Relaxed surfaces of NaAlMn3O8 (R-3m)

Miller indices refer to the conventional cell with roughly a = 5.7 Å, c = 16.4 Å. A slab's termination, or an adsorbate's site, needn't be the most stable one. Unless it was free, the lattice is the bulk crystal's, which may come from another functional.

A (0001) slab (4 Al, 12 Mn, 4 Na and 32 O atoms, net moment 36 μB), relaxed in r2SCAN:
52
Lattice="5.6665 0 0 0 9.8147 0 0 0 26.0687" pbc="T T F"
Na 0 0.019 7.639
O 0 3.248 9.216
O 2.833 3.258 9.246
O 1.413 5.738 9.243
O 4.254 5.738 9.243
O 2.833 8.207 9.237
O 1.409 0.81 9.254
O 4.258 0.81 9.254
O 0 8.203 9.251
Al 2.833 1.646 10.233
Mn 0 1.652 10.241
Mn 1.422 4.098 10.162
Mn 4.244 4.098 10.162
Al 0 6.539 10.228
Mn 2.833 6.533 10.168
Mn 1.42 8.996 10.245
Mn 4.246 8.996 10.245
O 2.833 4.912 11.145
O 0 0.001 11.206
O 1.4 2.47 11.18
O 4.267 2.47 11.18
O 0 4.884 11.155
O 1.432 7.371 11.179
O 4.234 7.371 11.179
O 2.833 9.806 11.202
Na 0 3.337 13.017
Na 2.833 8.113 13.052
O 0 1.645 14.867
O 2.833 1.635 14.863
O 1.401 4.079 14.889
O 4.266 4.079 14.889
O 0 6.539 14.924
O 2.833 6.567 14.914
O 1.433 8.981 14.888
O 4.233 8.981 14.888
Mn 1.413 2.455 15.824
Mn 4.254 2.455 15.824
Al 2.833 4.911 15.841
Al 0 9.805 15.836
Mn 2.833 9.799 15.828
Mn 0 4.918 15.901
Mn 1.411 7.352 15.907
Mn 4.255 7.352 15.907
O 1.424 0.826 16.814
O 4.242 0.826 16.814
O 0 3.244 16.832
O 2.833 3.248 16.817
O 1.421 5.712 16.825
O 4.246 5.712 16.825
O 0 8.192 16.822
O 2.833 8.203 16.853
Na 2.833 1.617 18.43

A (0001) slab (2 Al, 6 Mn, 2 Na and 16 O atoms, net moment 17.4 μB), relaxed in r2SCAN with the first 9 atoms held:
26
Lattice="5.6665 0 0 -2.8333 4.9074 0 0 0 24.2282" pbc="T T F"
Na 0 0 11.194
O 1.405 0.811 13.04
O 4.261 0.811 13.04
O 0 3.272 13.034
O 2.833 3.285 13.04
Mn 0 1.636 14.006
Al 2.833 1.636 14.006
Mn -1.417 4.089 14.006
Mn 1.417 4.089 14.006
O 0 0 7.545
O -1.411 2.457 7.6
O 1.411 2.457 7.6
O 0 4.9 7.6
Mn 1.423 0.822 8.487
Mn 4.243 0.822 8.487
Mn 2.833 3.264 8.487
Al 0 3.272 8.583
O 0 1.611 9.507
O 2.833 1.636 9.487
O -1.438 4.102 9.507
O 1.438 4.102 9.507
O 0 0 15.013
O 2.833 0 15.012
O -1.417 2.453 15.012
O 1.417 2.453 15.012
Na 0 3.272 16.518
